Relaxed crystal structures

Zn3O2S (Cmc21), relaxed in r2SCAN+rVV10:
{"group": "Cmc2_1", "cell": {"a": 10.272, "b": 5.85, "c": 5.521}, "sites": [["Zn", "4a", 0, 0.2084, 0], ["Zn", "8b", 0.1874, 0.354, 0.4347], ["O", "8b", 0.1737, 0.3364, 0.0773], ["S", "4a", 0, 0.183, 0.5802]]}

Zn3O2S (P61), relaxed in r2SCAN+rVV10:
{"group": "P6_1", "cell": {"a": 5.893, "c": 16.574}, "sites": [["S", "6a", 0.3467, 0.0017, 0], ["O", "6a", -0.006, 0.3246, 0.0073], ["O", "6a", 0.6716, 0.6787, -0.0011], ["Zn", "6a", 0.341, 0.9649, 0.1362], ["Zn", "6a", 0.9587, 0.3297, 0.1302], ["Zn", "6a", 0.7049, 0.7144, 0.1188]]}

Zn3O2S (P1), relaxed in r2SCAN+rVV10:
{"group": "P1", "cell": {"a": 6.486, "b": 6.486, "c": 27.892, "alpha": 88.89, "beta": 92.23, "gamma": 120}, "sites": [["O", "1a", 0.015, 0, 0.997], ["O", "1a", 0.4794, 0.0007, 0.9929], ["O", "1a", 0.0134, 0.4648, -0.0071], ["O", "1a", 0.549, 0.5341, -0.0072], ["Zn", "1a", 0.2176, 0.3302, 0.0143], ["Zn", "1a", 0.6842, 0.3332, 0.0136], ["Zn", "1a", 0.1478, 0.7998, 0.0142], ["Zn", "1a", 0.6874, 0.8697, 0.014], ["O", "1a", 0.2081, 0.3357, 0.0861], ["O", "1a", 0.6959, 0.3333, 0.0852], ["O", "1a", 0.1868, 0.8212, 0.0859], ["O", "1a", 0.6939, 0.8428, 0.0858], ["Zn", "1a", 0.0326, -0.0004, 0.1044], ["Zn", "1a", 0.5223, 0.0002, 0.1061], ["Zn", "1a", 0.0322, 0.4888, 0.1062], ["Zn", "1a", 0.5443, 0.5111, 0.1061], ["O", "1a", 0.045, -0.0008, 0.1769], ["O", "1a", 0.5419, 0.0004, 0.1778], ["O", "1a", 0.0434, 0.496, 0.1779], ["O", "1a", 0.5492, 0.504, 0.1779], ["Zn", "1a", 0.2177, 0.3322, 0.1971], ["Zn", "1a", 0.714, 0.3327, 0.1984], ["Zn", "1a", 0.2115, 0.83, 0.1978], ["Zn", "1a", 0.7164, 0.8381, 0.1978], ["O", "1a", 0.2277, 0.333, 0.2689], ["O", "1a", 0.7243, 0.3322, 0.2702], ["O", "1a", 0.2269, 0.8308, 0.2698], ["O", "1a", 0.7289, 0.8372, 0.2698], ["Zn", "1a", 0.0666, 0.0012, 0.2895], ["Zn", "1a", 0.5626, -0.0005, 0.2908], ["Zn", "1a", 0.0623, 0.4961, 0.2894], ["Zn", "1a", 0.5631, 0.503, 0.2894], ["O", "1a", 0.0838, 0.0022, 0.3612], ["O", "1a", 0.5756, -0.0001, 0.3634], ["O", "1a", 0.0698, 0.4916, 0.3612], ["O", "1a", 0.5736, 0.5063, 0.3612], ["Zn", "1a", 0.2463, 0.3333, 0.3834], ["Zn", "1a", 0.7409, 0.3388, 0.3812], ["Zn", "1a", 0.2399, 0.8228, 0.3813], ["Zn", "1a", 0.7558, 0.8384, 0.3813], ["O", "1a", 0.258, 0.3333, 0.4548], ["O", "1a", 0.7381, 0.338, 0.4533], ["O", "1a", 0.2531, 0.8092, 0.4534], ["O", "1a", 0.7818, 0.8532, 0.4534], ["Zn", "1a", 0.1161, 0.0018, 0.4775], ["Zn", "1a", 0.5929, 0.0003, 0.4647], ["Zn", "1a", 0.0756, 0.4787, 0.4775], ["Zn", "1a", 0.5934, 0.5196, 0.4775], ["S", "1a", 0.2648, 0.0029, 0.5566], ["S", "1a", 0.6051, 0.6539, 0.5566], ["S", "1a", 0.9541, 0.342, 0.5566], ["Zn", "1a", 0.6118, -0.0003, 0.583], ["Zn", "1a", 0.9468, 0.6655, 0.5894], ["Zn", "1a", 0.2811, 0.3337, 0.591], ["S", "1a", 0.625, -0.0002, 0.6665], ["S", "1a", 0.9603, 0.6651, 0.6712], ["S", "1a", 0.2951, 0.3341, 0.6723], ["Zn", "1a", 0.9598, -0.0014, 0.699], ["Zn", "1a", 0.3028, 0.6716, 0.7006], ["Zn", "1a", 0.633, 0.3288, 0.7007], ["S", "1a", 0.9765, -0.0007, 0.7811], ["S", "1a", 0.3137, 0.6683, 0.7831], ["S", "1a", 0.6459, 0.3315, 0.7833], ["Zn", "1a", 0.6539, -0.0005, 0.8134], ["Zn", "1a", 0.9839, 0.6698, 0.8124], ["Zn", "1a", 0.3136, 0.3298, 0.8122], ["S", "1a", 0.6759, -0.0019, 0.8953], ["S", "1a", 0.9991, 0.6797, 0.8947], ["S", "1a", 0.3174, 0.3215, 0.8945], ["Zn", "1a", 0.3531, 0.0042, 0.9255], ["Zn", "1a", 0.6553, 0.6478, 0.9253], ["Zn", "1a", 0.9992, 0.3474, 0.9254]]}

Zn3O2S (P21), relaxed in r2SCAN+rVV10:
{"group": "P2_1", "cell": {"a": 5.534, "b": 5.248, "c": 35.495, "beta": 89.74}, "sites": [["Zn", "2a", 0.0825, 0.0064, 0.0227], ["O", "2a", 0.0811, 0.3822, 0.0228], ["Zn", "2a", 0.4161, 0.5062, 0.0226], ["O", "2a", 0.4176, 0.8822, 0.0228], ["Zn", "2a", 0.581, 0.0057, 0.0684], ["O", "2a", 0.5789, 0.3819, 0.0682], ["Zn", "2a", 0.9139, 0.5065, 0.0681], ["O", "2a", 0.916, 0.8821, 0.068], ["Zn", "2a", 0.0801, 0.0061, 0.1135], ["O", "2a", 0.076, 0.3821, 0.1137], ["Zn", "2a", 0.4109, 0.5062, 0.1134], ["O", "2a", 0.4155, 0.8821, 0.114], ["Zn", "2a", 0.5797, 0.0038, 0.1598], ["O", "2a", 0.5704, 0.3809, 0.1593], ["Zn", "2a", 0.9057, 0.5065, 0.1588], ["O", "2a", 0.9144, 0.881, 0.1585], ["Zn", "2a", 0.0784, 0, 0.2052], ["O", "2a", 0.0608, 0.3765, 0.2049], ["Zn", "2a", 0.3925, 0.5092, 0.2029], ["O", "2a", 0.4162, 0.8832, 0.206], ["Zn", "2a", 0.5968, 0.0103, 0.2506], ["O", "2a", 0.538, 0.3815, 0.2504], ["Zn", "2a", 0.8759, 0.5057, 0.2481], ["O", "2a", 0.9107, 0.8634, 0.2474], ["Zn", "2a", 0.3373, 0.5299, 0.2888], ["S", "2a", -0.0046, 0.353, 0.3102], ["S", "2a", 0.5065, 0.8797, 0.3131], ["Zn", "2a", 0.2462, 0.113, 0.3503], ["Zn", "2a", 0.7737, 0.6284, 0.3481], ["S", "2a", 0.5052, 0.3764, 0.3856], ["S", "2a", 0.0019, 0.8724, 0.3886], ["Zn", "2a", 0.746, 0.1277, 0.4247], ["Zn", "2a", 0.258, 0.6201, 0.4247], ["S", "2a", 0.0014, 0.3732, 0.4621], ["S", "2a", 0.5009, 0.8742, 0.4626], ["Zn", "2a", 0.2474, 0.1237, 0.5001]]}

Zn3O2S (Cc), relaxed in r2SCAN+rVV10:
{"group": "Cc", "cell": {"a": 5.875, "b": 10.216, "c": 5.857, "beta": 109.2}, "sites": [["S", "4a", 0, 0.0895, 0], ["O", "4a", -0.0009, 0.4181, 0.0037], ["O", "4a", -0.0005, 0.7407, 0.0061], ["Zn", "4a", 0.1479, 0.1063, 0.409], ["Zn", "4a", 0.087, 0.4201, 0.3636], ["Zn", "4a", 0.1426, 0.727, 0.3686]]}

Zn3O2S (P42/mnm), relaxed in r2SCAN+rVV10:
{"group": "P4_2/mnm", "cell": {"a": 5.809, "c": 10.323}, "sites": [["S", "4f", 0.3054, 0.3054, 0], ["Zn", "4g", 0.2846, 0.7154, 0], ["O", "8j", 0.3218, 0.3218, 0.3292], ["Zn", "8j", 0.1671, 0.1671, 0.1888]]}

Zn3O2S (P3), relaxed in r2SCAN+rVV10:
{"group": "P3", "cell": {"a": 6.487, "c": 27.861}, "sites": [["O", "1a", 0, 0, 0.997], ["O", "3d", 0.5352, 0.0008, 0.993], ["Zn", "1c", "2/3", "1/3", 0.0139], ["Zn", "3d", 0.1302, 0.3302, 0.0143], ["O", "1c", "2/3", "1/3", 0.0855], ["O", "3d", 0.1574, 0.3357, 0.086], ["Zn", "1a", 0, 0, 0.1046], ["Zn", "3d", 0.5106, 0, 0.1063], ["O", "1a", 0, 0, 0.1771], ["O", "3d", 0.5025, -0.0001, 0.1781], ["Zn", "1c", "2/3", "1/3", 0.1979], ["Zn", "3d", 0.1634, 0.332, 0.198], ["O", "1c", "2/3", "1/3", 0.2696], ["O", "3d", 0.1675, 0.3324, 0.27], ["Zn", "1a", 0, 0, 0.2909], ["Zn", "3d", 0.4988, 0.0007, 0.2898], ["O", "1a", 0, 0, 0.3633], ["O", "3d", 0.4936, 0.0019, 0.3616], ["Zn", "1c", "2/3", "1/3", 0.3835], ["Zn", "3d", 0.1766, 0.3375, 0.3816], ["O", "1c", "2/3", "1/3", 0.4553], ["O", "3d", 0.1922, 0.3369, 0.4536], ["Zn", "1a", 0, 0, 0.4672], ["Zn", "3d", 0.478, 0.0014, 0.4773], ["S", "3d", 0.3368, 0.0022, 0.5565], ["Zn", "3d", 0.6646, -0.0012, 0.5881], ["S", "3d", 0.6666, -0.0003, 0.6702], ["Zn", "1a", 0, 0, 0.6997], ["Zn", "1b", "1/3", "2/3", 0.7007], ["Zn", "1c", "2/3", "1/3", 0.7005], ["S", "1a", 0, 0, 0.7815], ["S", "1b", "1/3", "2/3", 0.7831], ["S", "1c", "2/3", "1/3", 0.7831], ["Zn", "3d", 0.3305, 0, 0.8127], ["S", "3d", 0.3202, -0.0017, 0.8949], ["Zn", "3d", 0.6531, 0.0043, 0.9255]]}

Zn3O2S (P3), relaxed in r2SCAN+rVV10:
{"group": "P3", "cell": {"a": 6.49, "c": 27.876}, "sites": [["O", "1a", 0, 0, 0.002], ["O", "3d", 0.4741, 0.0003, 0.9838], ["Zn", "1c", "2/3", "1/3", 0.0061], ["Zn", "3d", 0.1955, 0.3378, 0.0083], ["O", "1c", "2/3", "1/3", 0.0776], ["O", "3d", 0.1792, 0.3423, 0.0799], ["Zn", "1a", 0, 0, 0.0939], ["Zn", "3d", 0.4926, 0.0021, 0.1004], ["O", "1a", 0, 0, 0.1682], ["O", "3d", 0.4973, 0.0008, 0.1719], ["Zn", "1c", "2/3", "1/3", 0.1918], ["Zn", "3d", 0.1678, 0.3289, 0.1904], ["O", "1c", "2/3", "1/3", 0.2632], ["O", "3d", 0.1686, 0.3313, 0.2627], ["Zn", "1a", 0, 0, 0.284], ["Zn", "3d", 0.4966, -0.0004, 0.2822], ["O", "1a", 0, 0, 0.3567], ["O", "3d", 0.4935, 0.0018, 0.3541], ["Zn", "1c", "2/3", "1/3", 0.3758], ["Zn", "3d", 0.1773, 0.3392, 0.3741], ["O", "1c", "2/3", "1/3", 0.4475], ["O", "3d", 0.1907, 0.338, 0.4462], ["Zn", "1a", 0, 0, 0.4568], ["Zn", "3d", 0.4809, 0.002, 0.4702], ["S", "3d", 0.347, 0.0033, 0.5494], ["Zn", "1a", 0, 0, 0.5747], ["Zn", "1b", "1/3", "2/3", 0.5824], ["Zn", "1c", "2/3", "1/3", 0.584], ["S", "1a", 0, 0, 0.6582], ["S", "1b", "1/3", "2/3", 0.6643], ["S", "1c", "2/3", "1/3", 0.6655], ["Zn", "3d", 0.6738, -0.0011, 0.6925], ["S", "3d", 0.6751, -0.0007, 0.7751], ["Zn", "1a", 0, 0, 0.8118], ["Zn", "1b", "1/3", "2/3", 0.8018], ["Zn", "1c", "2/3", "1/3", 0.801], ["S", "1a", 0, 0, 0.8951], ["S", "1b", "1/3", "2/3", 0.8838], ["S", "1c", "2/3", "1/3", 0.8832], ["Zn", "3d", 0.3556, 0.0013, 0.9173]]}

Zn3O2S (Pmc21), relaxed in r2SCAN+rVV10:
{"group": "Pmc2_1", "cell": {"a": 10.314, "b": 5.827, "c": 5.532}, "sites": [["Zn", "2a", 0, 0.1392, 0.93], ["O", "2a", 0, 0.1665, 0.5787], ["Zn", "4c", 0.1748, 0.2948, 0.499], ["S", "4c", 0.1777, 0.3162, 0.0829], ["Zn", "4c", 0.3586, 0.1467, 0.9293], ["O", "4c", 0.3515, 0.166, 0.572], ["Zn", "2b", 0.5, 0.3479, 0.4328], ["O", "2b", 0.5, 0.3353, 0.0689]]}

Zn3O2S (P3), relaxed in r2SCAN+rVV10:
{"group": "P3", "cell": {"a": 6.464, "c": 13.939}, "sites": [["O", "1a", 0, 0, 0], ["O", "3d", 0.5287, 0.0023, 0.9627], ["Zn", "1c", "2/3", "1/3", 0.0101], ["Zn", "3d", 0.1403, 0.3376, 0.0111], ["O", "1c", "2/3", "1/3", 0.1535], ["O", "3d", 0.1556, 0.3418, 0.1547], ["Zn", "1a", 0, 0, 0.1848], ["Zn", "3d", 0.5153, -0.0017, 0.1965], ["O", "1a", 0, 0, 0.333], ["O", "3d", 0.5224, -0.0021, 0.3399], ["Zn", "1c", "2/3", "1/3", 0.3675], ["Zn", "3d", 0.1408, 0.3257, 0.3833], ["S", "3d", 0.0078, 0.3215, 0.5431], ["Zn", "1c", "2/3", "1/3", 0.5897], ["Zn", "1a", 0, 0, 0.6234], ["Zn", "1b", "1/3", "2/3", 0.6014], ["S", "1c", "2/3", "1/3", 0.7558], ["S", "1a", 0, 0, 0.7886], ["S", "1b", "1/3", "2/3", 0.7646], ["Zn", "3d", 0.6461, 0.0051, 0.8294]]}

Zn3O2S (P21), relaxed in r2SCAN+rVV10:
{"group": "P2_1", "cell": {"a": 6.786, "b": 5.54, "c": 9.003, "beta": 100.79}, "sites": [["S", "2a", 0.8576, 0.0064, 0.9258], ["O", "2a", 0.3593, 0.0041, 0.9447], ["S", "2a", 0.6919, 0, 0.2833], ["O", "2a", 0.2028, -0.0013, 0.2975], ["O", "2a", 0.523, -0.0068, 0.6094], ["O", "2a", 0.0288, -0.0051, 0.6039], ["Zn", "2a", 0.8355, 0.4216, 0.9226], ["Zn", "2a", 0.3875, 0.3558, 0.9594], ["Zn", "2a", 0.6989, 0.4211, 0.2744], ["Zn", "2a", 0.2022, 0.3556, 0.3151], ["Zn", "2a", 0.5477, 0.3472, 0.5937], ["Zn", "2a", 0.0012, 0.3511, 0.6014]]}
